Relaxed point defects in Y3GaS6 (Cmc21)

Each is one defect in a periodic cell, named by the atoms that it adds and removes. Nearby atoms may have rearranged, and its site needn't be the most stable one. Unless it was free, the lattice is the bulk crystal's, which may come from another functional.

Y in place of one S atom (Ga6S35Y19, charge +2, atomic moments summing to 0.5 μB), loosely relaxed in r2SCAN:
60
Lattice="-5.3474 6.6438 -6.4511 -5.3474 -6.6438 -6.4511 -10.6948 0 6.4511" pbc="T T T"
S -10.358 0.445 -12.003
Y -8.728 1.41 -9.884
S -10.679 -0.542 -8.81
S -14.316 -0.327 -8.657
S -8.911 -3.561 -8.631
S -17.965 -0.001 -8.187
Y -15.838 1.49 -7.328
Ga -6.985 -4.863 -6.995
Y -8.657 -1.381 -6.851
Y -7.298 5.361 -6.882
Y -12.64 -1.296 -6.795
Ga -10.697 2.678 -6.51
S -10.668 -2.858 -5.588
S -10.696 0.552 -5.619
S -14.154 -3.18 -5.491
S -7.104 0.34 -5.54
S -5.456 3.66 -5.548
S -7.023 -3.158 -5.442
S -14.428 0.323 -5.382
S -12.458 3.521 -5.355
S -8.91 3.571 -5.42
Y -5.329 -1.307 -4.167
Y -10.585 5.24 -4.077
Y -15.798 -1.553 -3.955
Y -12.629 1.277 -3.591
Y -8.679 1.358 -3.599
Y -7.263 -5.291 -3.52
Ga -10.584 -2.543 -3.37
Ga -16.063 3.902 -3.354
Ga -5.363 3.993 -3.32
S -17.732 -0.407 -2.471
S -15.879 -3.832 -2.416
S -10.614 -0.481 -2.385
S -10.704 2.919 -2.365
S -5.347 -3.731 -2.312
S -7.07 -0.35 -2.265
S -8.844 -3.467 -2.221
S -12.377 -3.439 -2.21
S -3.689 -0.461 -2.234
S -14.193 -0.434 -2.157
S -14.27 3.02 -2.229
S -17.752 3.064 -2.079
S -7.099 3.116 -2.144
Y -16.024 1.23 -0.92
Y -5.349 1.289 -0.905
Y -14.178 -4.547 -0.495
Y -8.628 -1.323 -0.359
Y -14.204 5.007 -0.383
Y -12.544 -1.177 -0.23
Ga -10.683 2.731 -0.117
S -10.606 -2.889 0.844
S -10.652 0.594 0.805
S -3.528 0.429 1.018
S -14.28 0.481 1.02
S -6.927 0.261 1.077
S -12.372 3.677 1.076
S -13.947 -2.884 1.413
Y -8.707 1.279 2.679
Y -12.644 1.263 2.985
S -10.665 -0.627 3.985

Y in place of one S atom (Ga6S35Y19, charge +4, atomic moments summing to 0.5 μB), loosely relaxed in r2SCAN:
60
Lattice="-5.3474 6.6438 -6.4511 -5.3474 -6.6438 -6.4511 -10.6948 0 6.4511" pbc="T T T"
S -10.35 0.761 -11.906
Y -8.662 1.092 -9.678
S -14.311 -0.333 -8.914
S -10.69 -0.568 -8.775
S -8.889 -3.553 -8.635
Y -15.821 1.374 -7.4
Y -7.362 5.062 -6.952
Y -12.665 -1.335 -6.875
Ga -6.561 -4.588 -6.67
Y -8.712 -1.3 -6.694
Ga -10.697 2.744 -6.531
S -10.696 -2.875 -5.6
S -10.673 0.61 -5.639
S -5.372 3.748 -5.554
S -14.285 0.34 -5.542
S -7.101 0.53 -5.472
S -14.264 -3.089 -5.377
S -17.748 0.554 -5.351
S -12.561 3.482 -5.413
S -7.001 -2.927 -5.265
S -9.069 3.769 -5.303
Y -16.004 -1.271 -4.148
Y -5.442 -1.147 -4.034
Y -10.99 5.141 -3.83
Y -12.657 1.302 -3.633
Y -8.727 1.425 -3.587
Y -7.201 -5.214 -3.48
Ga -10.569 -2.565 -3.392
Ga -16.024 3.94 -3.379
Ga -5.335 3.974 -3.303
S -10.618 -0.485 -2.451
S -5.228 -3.702 -2.341
S -12.409 -3.45 -2.278
S -14.28 -0.388 -2.311
S -10.752 2.871 -2.278
S -8.858 -3.46 -2.193
S -3.67 -0.432 -2.237
S -7.127 -0.27 -2.204
S -17.764 2.977 -2.246
S -14.246 3.108 -2.211
S -7.101 3.127 -2.16
S -16.044 -3.954 -2.081
S -17.669 -0.594 -2.137
S -12.59 6.535 -2.034
Y -15.977 1.257 -0.9
Y -5.32 1.364 -0.905
Y -12.519 -1.132 -0.491
Y -13.901 -4.438 -0.357
Y -8.679 -1.319 -0.344
Y -14.088 5.156 -0.295
Ga -10.7 2.693 -0.04
S -2.943 0.754 0.562
S -10.799 -2.89 0.81
S -10.645 0.553 0.821
S -14.279 0.221 0.97
S -6.897 0.312 1.062
S -12.446 3.542 1.14
Y -8.739 1.304 2.666
Y -12.714 1.229 2.863
S -10.738 -0.615 4.042

Y in place of one S atom (Ga6S35Y19, charge -2, atomic moments summing to 0.7 μB), relaxed in r2SCAN:
60
Lattice="-5.3474 6.6438 -6.4511 -5.3474 -6.6438 -6.4511 -10.6948 0 6.4511" pbc="T T T"
Y -8.527 1.192 -9.773
S -14.194 -0.496 -8.763
S -10.608 -0.531 -8.785
S -8.909 -3.547 -8.57
Y -15.672 1.18 -7.307
Y -7.578 4.936 -6.995
Ga -11.369 2.242 -6.897
Y -12.56 -1.336 -6.802
Y -8.746 -1.291 -6.681
S -14.317 -3.188 -5.565
S -10.657 -2.987 -5.599
S -9.317 3.377 -5.648
S -4.821 -5.727 -5.519
S -5.465 3.86 -5.511
S -7.177 -3.051 -5.391
S -14.187 0.238 -5.39
S -10.705 0.315 -5.384
S -7.134 0.544 -5.445
S -17.601 0.292 -5.315
S -12.661 3.522 -5.223
Y -10.637 5.247 -4.195
Y -15.935 -1.483 -4.023
Y -5.558 -1.19 -4.015
Y -8.809 1.333 -3.573
Ga -15.402 4.439 -3.589
Y -7.092 -5.221 -3.502
Y -12.67 1.419 -3.515
Ga -10.683 -2.636 -3.347
Ga -5.321 3.969 -3.263
S -4.995 -3.564 -2.864
S -12.742 -3.243 -2.663
S -15.94 -3.794 -2.354
S -10.684 2.945 -2.356
S -17.518 3.073 -2.44
S -10.703 -0.549 -2.294
S -8.92 -3.55 -2.214
S -3.737 -0.373 -2.237
S -14.383 -0.205 -2.232
S -7.067 3.063 -2.16
S -17.642 -0.558 -2.052
S -7.253 -0.384 -2.121
S -12.533 6.598 -2.062
S -14.131 3.161 -1.944
Y -16.022 1.433 -0.86
Y -5.319 1.278 -0.803
Y -12.733 -1.131 -0.46
Y -13.445 -4.539 -0.437
Y -14.151 5.325 -0.236
Y -8.93 -1.473 -0.146
Ga -10.825 2.676 -0.116
Ga -15.819 -3.257 0.077
S -11.228 -3.143 0.413
S -10.823 0.514 0.828
S -7.037 0.286 1.019
S -3.404 0.299 0.991
S -14.354 0.346 1.082
S -12.497 3.525 1.16
Y -8.859 1.255 2.674
Y -12.668 1.285 3.022
S -10.849 -0.407 4.384

Y in place of one S atom (Ga6S35Y19, charge -4, atomic moments summing to 0.6 μB), loosely relaxed in r2SCAN:
60
Lattice="-5.3474 6.6438 -6.4511 -5.3474 -6.6438 -6.4511 -10.6948 0 6.4511" pbc="T T T"
S -10.252 0.793 -11.912
Y -8.526 1.233 -9.835
S -10.603 -0.557 -8.789
S -14.198 -0.491 -8.764
S -8.909 -3.562 -8.582
Y -15.735 1.186 -7.301
Y -7.547 4.966 -6.962
Ga -11.401 2.218 -6.901
Y -12.55 -1.311 -6.817
Y -8.732 -1.281 -6.706
S -14.314 -3.151 -5.585
S -10.656 -2.984 -5.641
S -9.308 3.407 -5.617
S -5.449 3.815 -5.52
S -7.202 -3.045 -5.364
S -14.167 0.269 -5.411
S -10.674 0.312 -5.389
S -7.122 0.544 -5.437
S -17.59 0.311 -5.344
S -12.651 3.527 -5.205
Y -10.669 5.273 -4.172
Y -15.974 -1.452 -4.057
Y -5.524 -1.208 -4.042
Y -8.802 1.321 -3.563
Y -7.079 -5.243 -3.499
Y -12.674 1.409 -3.497
Ga -10.648 -2.631 -3.368
Ga -5.32 3.957 -3.276
S -5.024 -3.57 -2.815
S -12.684 -3.239 -2.646
S -15.939 -3.766 -2.373
S -10.681 2.941 -2.36
S -17.531 3.088 -2.393
S -10.689 -0.538 -2.298
S -8.904 -3.563 -2.209
S -3.721 -0.379 -2.237
S -14.39 -0.229 -2.248
S -7.073 3.055 -2.163
S -17.642 -0.542 -2.07
S -7.236 -0.41 -2.134
S -12.543 6.591 -2.07
S -14.132 3.151 -1.947
Y -16.017 1.422 -0.869
Y -5.329 1.27 -0.816
Y -12.743 -1.198 -0.482
Y -13.557 -4.553 -0.438
Y -14.142 5.37 -0.2
Y -8.956 -1.491 -0.129
Ga -10.823 2.671 -0.11
Ga -15.817 -3.265 0.139
S -11.198 -3.161 0.426
S -10.809 0.513 0.834
S -7.052 0.299 1
S -3.434 0.317 0.998
S -14.332 0.349 1.07
S -12.506 3.519 1.161
Y -8.836 1.325 2.705
Ga -10.016 -2.175 2.856
Y -12.631 1.29 3.01
S -10.861 -0.404 4.377

Ga in place of one S atom (Ga7S35Y18, charge +1), loosely relaxed in r2SCAN:
60
Lattice="-5.3474 6.6438 -6.4511 -5.3474 -6.6438 -6.4511 -10.6948 0 6.4511" pbc="T T T"
S -10.559 0.629 -12.01
Y -8.743 1.106 -9.685
S -10.703 -0.597 -8.752
S -14.284 -0.358 -8.738
S -8.928 -3.58 -8.644
S -7.147 3.018 -8.442
Y -16.054 1.309 -7.414
Y -12.686 -1.297 -6.814
Y -7.331 5.359 -6.758
Y -8.642 -1.429 -6.721
Ga -10.748 2.714 -6.541
S -10.681 -2.884 -5.598
S -10.732 0.601 -5.625
S -14.289 -3.081 -5.468
S -6.84 -3.112 -5.504
S -14.368 0.423 -5.525
S -5.354 3.767 -5.549
S -7.102 0.405 -5.424
S -17.87 0.534 -5.428
S -12.535 3.614 -5.422
S -8.988 3.605 -5.399
Y -16.058 -1.337 -4.179
Y -10.717 5.389 -4.121
Y -5.475 -1.321 -3.981
Y -12.716 1.427 -3.672
Y -7.262 -5.282 -3.625
Y -8.753 1.407 -3.593
Ga -10.647 -2.665 -3.362
Ga -5.356 3.958 -3.302
Ga -16.173 3.952 -3.212
S -16.109 -3.772 -2.573
S -10.66 -0.51 -2.482
S -14.313 -0.312 -2.356
S -10.746 2.93 -2.391
S -5.347 -3.747 -2.344
S -12.45 -3.503 -2.24
S -8.917 -3.519 -2.167
S -3.65 -0.42 -2.206
S -7.155 -0.336 -2.208
S -14.331 3.13 -2.192
S -7.133 3.115 -2.166
S -12.478 6.285 -2.229
S -17.67 -0.553 -2.145
Y -5.352 1.335 -0.894
Y -16.008 1.272 -0.843
Y -12.582 -1.178 -0.64
Y -8.757 -1.282 -0.366
Ga -15.619 -3.821 -0.299
Y -14.131 5.383 -0.323
Ga -10.724 2.707 -0.146
S -10.723 0.558 0.748
S -11.083 -2.91 0.937
S -14.31 0.048 0.98
S -7.107 0.417 0.972
S -3.601 0.462 0.983
S -12.519 3.559 0.971
Ga -13.553 -3.67 1.229
Y -12.727 1.274 2.839
Y -8.745 1.356 2.835
S -10.773 -0.537 4.055

Ga in place of one S atom (Ga7S35Y18, charge +3), relaxed in r2SCAN:
60
Lattice="-5.3474 6.6438 -6.4511 -5.3474 -6.6438 -6.4511 -10.6948 0 6.4511" pbc="T T T"
S -10.513 0.549 -12.073
Y -8.888 1.342 -9.889
S -10.704 -0.554 -8.847
S -14.179 -0.507 -8.794
S -7.188 3.094 -8.659
S -8.939 -3.541 -8.64
Y -15.714 1.21 -7.579
Y -8.729 -1.364 -6.874
Y -12.673 -1.394 -6.771
Y -7.415 5.275 -6.813
Ga -10.774 2.637 -6.547
S -7.162 0.375 -5.563
S -10.767 0.519 -5.635
S -5.432 3.733 -5.597
S -10.687 -2.9 -5.539
S -14.485 0.285 -5.454
S -14.204 -3.221 -5.384
S -7.083 -3.104 -5.432
S -12.545 3.511 -5.407
S -8.999 3.515 -5.426
Y -5.432 -1.212 -4.115
Y -10.726 5.263 -4.111
Y -15.854 -1.548 -3.963
Y -7.29 -5.346 -3.639
Y -12.688 1.307 -3.642
Y -8.74 1.352 -3.6
Ga -10.673 -2.656 -3.294
Ga -16.114 3.987 -3.3
Ga -5.367 3.962 -3.34
S -17.801 -0.375 -2.505
S -10.702 -0.551 -2.389
S -10.742 2.859 -2.356
S -16.015 -3.826 -2.342
S -5.403 -3.729 -2.347
S -3.638 -0.385 -2.273
S -8.852 -3.528 -2.243
S -14.271 -0.372 -2.217
S -7.119 -0.345 -2.246
S -14.337 3.059 -2.24
S -7.114 3.092 -2.177
S -12.435 -3.603 -2.021
S -12.379 6.249 -2.046
Y -16.113 1.291 -0.956
Y -5.355 1.319 -0.881
Y -14.193 5.119 -0.477
Y -8.701 -1.297 -0.368
Y -12.63 -1.113 -0.329
Ga -16.068 -4.006 -0.106
Ga -10.7 2.703 -0.099
Ga -12.588 -4.515 0.468
S -10.766 -2.856 0.879
S -10.72 0.588 0.859
S -14.29 -2.991 1.016
S -7.075 0.334 1.04
S -3.612 0.375 0.972
S -14.366 0.484 0.971
S -12.414 3.724 1.039
Y -8.689 1.248 2.928
Y -12.725 1.348 2.871
S -10.731 -0.557 4.055

Ga in place of one S atom (Ga7S35Y18, charge +5), loosely relaxed in r2SCAN:
60
Lattice="-5.3474 6.6438 -6.4511 -5.3474 -6.6438 -6.4511 -10.6948 0 6.4511" pbc="T T T"
S -10.605 0.576 -12.032
Y -8.693 1.13 -9.774
S -14.302 -0.271 -9.317
S -10.704 -0.52 -8.81
S -7.187 3.065 -8.578
S -8.976 -3.512 -8.549
Y -15.961 1.303 -7.551
Y -12.556 -1.428 -6.824
Y -8.643 -1.338 -6.749
Y -7.316 5.196 -6.721
Ga -10.723 2.643 -6.585
S -14.343 0.24 -5.77
S -10.717 0.536 -5.661
S -12.638 3.433 -5.578
S -5.329 3.718 -5.553
S -10.651 -2.902 -5.51
S -17.863 0.65 -5.511
S -14.223 -3.157 -5.421
S -6.783 -3.001 -5.43
S -7.097 0.434 -5.425
S -9.057 3.566 -5.376
Y -15.959 -1.379 -4.161
Y -11.053 5.065 -4.097
Y -5.451 -1.14 -3.861
Y -12.759 1.355 -3.747
Y -7.051 -5.052 -3.602
Y -8.791 1.397 -3.612
Ga -10.66 -2.615 -3.276
Ga -16.16 3.985 -3.275
Ga -5.334 3.995 -3.315
S -10.701 -0.492 -2.462
S -16.024 -3.756 -2.376
S -5.191 -3.632 -2.369
S -10.818 2.855 -2.35
S -14.309 -0.299 -2.335
S -14.333 3.126 -2.265
S -8.894 -3.488 -2.182
S -17.692 -0.503 -2.229
S -7.202 -0.238 -2.158
S -7.172 3.193 -2.214
S -12.447 6.274 -2.165
S -12.532 -3.51 -2.086
S -3.698 -0.22 -1.863
Y -16.029 1.299 -0.852
Y -5.535 1.472 -0.802
Y -12.556 -0.949 -0.506
Y -8.801 -1.263 -0.356
Y -14.124 5.277 -0.358
Ga -15.827 -4.004 -0.15
Ga -10.722 2.717 -0.086
Ga -13.236 -3.886 0.286
S -10.718 0.595 0.843
S -11.046 -2.877 0.861
S -7.112 0.313 1.046
S -14.318 0.161 1.102
S -12.473 3.604 1.077
S -3.602 0.234 1.509
Y -8.781 1.282 2.869
Y -12.749 1.337 2.99
S -10.791 -0.551 4.085

Ga in place of one S atom (Ga7S35Y18, charge -1), loosely relaxed in r2SCAN:
60
Lattice="-5.3474 6.6438 -6.4511 -5.3474 -6.6438 -6.4511 -10.6948 0 6.4511" pbc="T T T"
S -10.803 0.447 -12.023
Y -8.805 1.273 -9.791
S -10.713 -0.593 -8.777
S -8.945 -3.586 -8.656
S -14.322 -0.357 -8.701
S -7.079 3.051 -8.533
Y -16.072 1.399 -7.355
Y -8.683 -1.401 -6.769
Y -12.689 -1.297 -6.815
Y -7.325 5.324 -6.759
Ga -10.713 2.683 -6.513
S -10.706 -2.895 -5.644
S -10.715 0.552 -5.618
S -5.336 3.714 -5.566
S -14.364 0.419 -5.488
S -7.084 0.354 -5.457
S -17.992 0.762 -5.488
S -14.283 -3.066 -5.446
S -7.068 -3.141 -5.433
S -12.472 3.575 -5.393
S -8.943 3.556 -5.371
Y -5.362 -1.437 -4.072
Y -16.047 -1.323 -4.131
Y -10.729 5.36 -4.102
Y -7.328 -5.307 -3.634
Y -8.72 1.324 -3.587
Y -12.699 1.362 -3.59
Ga -10.662 -2.663 -3.386
Ga -16.049 3.951 -3.288
Ga -5.364 3.957 -3.323
S -16.135 -3.773 -2.549
S -10.649 -0.52 -2.458
S -10.707 2.902 -2.377
S -5.385 -3.746 -2.319
S -14.289 -0.384 -2.298
S -7.064 -0.405 -2.259
S -12.442 -3.481 -2.239
S -8.923 -3.531 -2.187
S -17.75 -0.479 -2.237
S -3.613 -0.423 -2.226
S -7.139 3.092 -2.182
S -12.459 6.298 -2.202
S -14.277 3.108 -2.134
Y -16.017 1.254 -0.885
Y -5.356 1.301 -0.92
Y -12.553 -1.257 -0.449
Y -8.719 -1.299 -0.352
Y -14.157 5.438 -0.312
Ga -15.809 -3.947 -0.146
Ga -10.726 2.726 -0.124
S -10.705 0.602 0.791
S -10.583 -2.84 0.899
Ga -13.713 -3.38 1.032
S -14.318 0.197 0.977
S -7.111 0.421 0.987
S -3.668 0.397 0.984
S -12.501 3.649 0.972
Y -12.702 1.294 2.839
Y -8.748 1.377 2.878
S -10.723 -0.549 4.041

Ga in place of one S atom (Ga7S35Y18, charge -3), loosely relaxed in r2SCAN:
60
Lattice="-5.3474 6.6438 -6.4511 -5.3474 -6.6438 -6.4511 -10.6948 0 6.4511" pbc="T T T"
Ga -10.69 0.248 -11.883
Y -8.732 1.316 -10.099
S -10.68 -0.6 -8.775
S -14.303 -0.393 -8.722
S -8.942 -3.559 -8.618
Y -16.019 1.304 -7.366
Y -12.624 -1.309 -6.861
Y -8.693 -1.331 -6.791
Y -7.326 5.323 -6.75
Ga -10.682 2.707 -6.541
S -10.715 -2.862 -5.566
S -10.683 0.578 -5.615
S -5.349 3.636 -5.602
S -14.266 -3.081 -5.472
S -17.656 0.402 -5.477
S -14.238 0.398 -5.492
S -7.088 0.445 -5.48
S -7.121 -3.015 -5.384
S -12.464 3.582 -5.401
S -8.95 3.571 -5.329
Y -5.332 -1.32 -4.18
Y -16.02 -1.326 -4.136
Y -10.73 5.4 -4.141
Y -7.281 -5.298 -3.683
Y -12.671 1.333 -3.573
Y -8.724 1.322 -3.576
Ga -5.335 3.987 -3.367
Ga -10.694 -2.663 -3.315
Ga -16.055 4.011 -3.334
S -16.044 -3.663 -2.469
S -10.699 -0.528 -2.413
S -5.335 -3.77 -2.317
S -7.102 -0.419 -2.262
S -3.616 -0.386 -2.259
S -10.7 2.883 -2.348
S -12.446 6.286 -2.262
S -12.462 -3.536 -2.172
S -8.937 -3.533 -2.172
S -17.763 -0.401 -2.248
S -14.278 -0.388 -2.25
S -17.794 3.106 -2.184
S -14.272 3.101 -2.214
S -7.112 3.087 -2.209
Y -16.043 1.328 -0.917
Y -5.371 1.296 -0.934
Y -8.745 -1.318 -0.356
Y -12.714 -1.341 -0.296
Y -14.067 5.331 -0.303
Ga -16.044 -4.273 -0.075
Ga -10.708 2.669 -0.095
S -10.686 -2.878 0.84
S -10.707 0.544 0.82
S -14.29 0.448 0.973
S -7.162 0.437 0.955
S -3.736 0.429 0.965
S -12.463 3.536 1.048
S -14.26 -3.029 1.075
Y -12.646 1.352 2.925
Y -8.765 1.367 2.908
S -10.685 -0.528 4.06

Ga in place of one S atom (Ga7S35Y18, charge +2, atomic moments summing to 0.6 μB), relaxed in r2SCAN:
60
Lattice="-5.3474 6.6438 -6.4511 -5.3474 -6.6438 -6.4511 -10.6948 0 6.4511" pbc="T T T"
S -10.596 0.573 -12.018
Y -8.763 1.122 -9.72
S -10.711 -0.586 -8.776
S -14.278 -0.396 -8.732
S -8.928 -3.558 -8.628
S -7.184 3.044 -8.538
Y -15.995 1.284 -7.443
Y -12.678 -1.312 -6.793
Y -7.359 5.333 -6.772
Y -8.681 -1.399 -6.736
Ga -10.741 2.705 -6.569
S -10.684 -2.884 -5.56
S -10.732 0.593 -5.641
S -5.366 3.756 -5.562
S -6.857 -3.098 -5.473
S -14.373 0.414 -5.511
S -17.887 0.562 -5.463
S -14.272 -3.083 -5.416
S -7.116 0.407 -5.439
S -12.527 3.599 -5.44
S -8.988 3.587 -5.414
Y -16.016 -1.328 -4.139
Y -10.715 5.369 -4.131
Y -5.473 -1.269 -3.987
Y -12.704 1.427 -3.671
Y -7.298 -5.302 -3.585
Y -8.75 1.413 -3.59
Ga -10.678 -2.655 -3.322
Ga -5.36 3.953 -3.308
Ga -16.167 3.973 -3.242
S -16.067 -3.771 -2.466
S -10.659 -0.499 -2.47
S -5.346 -3.737 -2.38
S -10.745 2.93 -2.374
S -14.299 -0.303 -2.326
S -8.922 -3.517 -2.168
S -17.703 -0.522 -2.176
S -3.653 -0.397 -2.213
S -7.149 -0.324 -2.205
S -14.341 3.132 -2.206
S -7.13 3.118 -2.158
S -12.454 6.274 -2.222
S -12.474 -3.498 -2.138
Y -16.035 1.293 -0.859
Y -5.352 1.347 -0.875
Y -12.546 -1.083 -0.585
Y -8.741 -1.27 -0.356
Y -14.131 5.329 -0.36
Ga -15.815 -3.993 -0.215
Ga -10.702 2.728 -0.126
S -10.705 0.585 0.785
Ga -13.403 -3.815 0.889
S -11.044 -2.901 0.912
S -14.32 0.122 0.982
S -7.1 0.417 0.987
S -3.595 0.451 0.987
S -12.485 3.594 1.014
Y -12.728 1.299 2.858
Y -8.725 1.344 2.864
S -10.766 -0.534 4.056

Ga in place of one S atom (Ga7S35Y18, charge -2, atomic moments summing to 0.6 μB), loosely relaxed in r2SCAN:
60
Lattice="-5.3474 6.6438 -6.4511 -5.3474 -6.6438 -6.4511 -10.6948 0 6.4511" pbc="T T T"
Ga -10.692 0.257 -11.93
Y -8.682 1.307 -10.07
S -10.681 -0.574 -8.812
S -14.309 -0.41 -8.72
S -8.944 -3.552 -8.625
Y -16.009 1.311 -7.369
Y -12.629 -1.317 -6.849
Y -8.681 -1.345 -6.783
Y -7.403 5.308 -6.742
Ga -10.699 2.672 -6.557
S -10.71 -2.869 -5.571
S -10.682 0.556 -5.619
S -5.347 3.707 -5.61
S -14.255 -3.085 -5.466
S -17.648 0.416 -5.473
S -14.232 0.401 -5.499
S -7.083 0.44 -5.483
S -7.115 -3.047 -5.388
S -8.967 3.55 -5.35
S -12.467 3.564 -5.419
Y -5.343 -1.328 -4.179
Y -15.999 -1.314 -4.141
Y -10.741 5.377 -4.148
Y -7.338 -5.32 -3.652
Y -12.665 1.334 -3.572
Y -8.723 1.314 -3.574
Ga -5.335 3.995 -3.368
Ga -10.701 -2.659 -3.318
Ga -16.048 4.033 -3.294
S -16.044 -3.641 -2.486
S -10.7 -0.532 -2.406
S -5.343 -3.787 -2.344
S -7.106 -0.422 -2.26
S -3.627 -0.386 -2.26
S -10.696 2.88 -2.347
S -12.435 6.292 -2.263
S -12.459 -3.536 -2.163
S -8.938 -3.531 -2.177
S -17.753 -0.407 -2.246
S -14.276 -0.378 -2.246
S -17.795 3.108 -2.176
S -14.266 3.112 -2.203
S -7.113 3.097 -2.222
Y -16.032 1.33 -0.912
Y -5.387 1.303 -0.94
Y -12.715 -1.344 -0.291
Y -8.75 -1.315 -0.349
Y -13.993 5.32 -0.298
Ga -16.042 -4.222 -0.152
Ga -10.693 2.66 -0.095
S -10.706 0.543 0.833
S -10.691 -2.858 0.89
S -14.295 0.444 0.981
S -7.162 0.428 0.96
S -3.748 0.428 0.97
S -14.277 -3.052 1.072
S -12.446 3.536 1.052
Y -12.651 1.352 2.924
Y -8.759 1.373 2.906
S -10.691 -0.498 4.119

Ga in place of one Y atom (Ga7S36Y17, charge -1, atomic moments summing to 0.7 μB), loosely relaxed in r2SCAN:
60
Lattice="-5.3474 6.6438 -6.4511 -5.3474 -6.6438 -6.4511 -10.6948 0 6.4511" pbc="T T T"
Ga -8.35 1.582 -10.024
S -10.806 -0.631 -8.766
S -10.576 2.817 -8.835
S -14.325 -0.398 -8.699
S -8.958 -3.557 -8.636
Y -16.052 1.307 -7.348
Y -8.742 -1.297 -6.855
Y -12.685 -1.349 -6.814
Y -7.333 5.335 -6.795
Ga -10.656 2.657 -6.591
S -5.444 -6.154 -5.708
S -10.697 -2.886 -5.582
S -10.693 0.55 -5.615
S -5.375 3.75 -5.563
S -14.313 0.394 -5.473
S -7.081 0.376 -5.47
S -14.305 -3.09 -5.381
S -7.13 -3.104 -5.41
S -17.815 0.488 -5.438
S -12.44 3.534 -5.437
S -8.925 3.542 -5.389
Y -5.336 -1.354 -4.142
Y -16.09 -1.267 -4.117
Y -10.709 5.324 -4.119
Y -7.231 -5.361 -3.569
Y -12.676 1.331 -3.585
Y -8.721 1.284 -3.577
Ga -10.663 -2.689 -3.332
Ga -15.975 3.998 -3.342
Ga -5.415 3.962 -3.296
S -16.063 -3.748 -2.351
S -10.688 -0.563 -2.403
S -10.699 2.866 -2.353
S -3.606 -0.395 -2.251
S -17.824 -0.303 -2.277
S -8.905 -3.573 -2.183
S -12.447 -3.544 -2.192
S -14.306 -0.388 -2.25
S -7.071 -0.444 -2.246
S -7.157 3.018 -2.152
S -17.748 3.13 -2.221
S -14.249 3.112 -2.158
S -12.451 6.242 -2.213
Y -16.053 1.311 -0.904
Y -5.35 1.287 -0.895
Y -8.712 -1.344 -0.359
Y -12.69 -1.331 -0.348
Y -14.106 5.381 -0.275
Ga -16.069 -4.02 -0.087
Ga -10.708 2.679 -0.094
S -10.71 0.554 0.814
S -10.687 -2.875 0.859
S -14.291 -3.097 1.007
S -14.308 0.4 0.982
S -7.111 0.388 0.991
S -3.632 0.391 1.006
S -12.472 3.574 1.044
Y -12.678 1.338 2.878
Y -8.732 1.333 2.895
S -10.669 -0.533 4.015
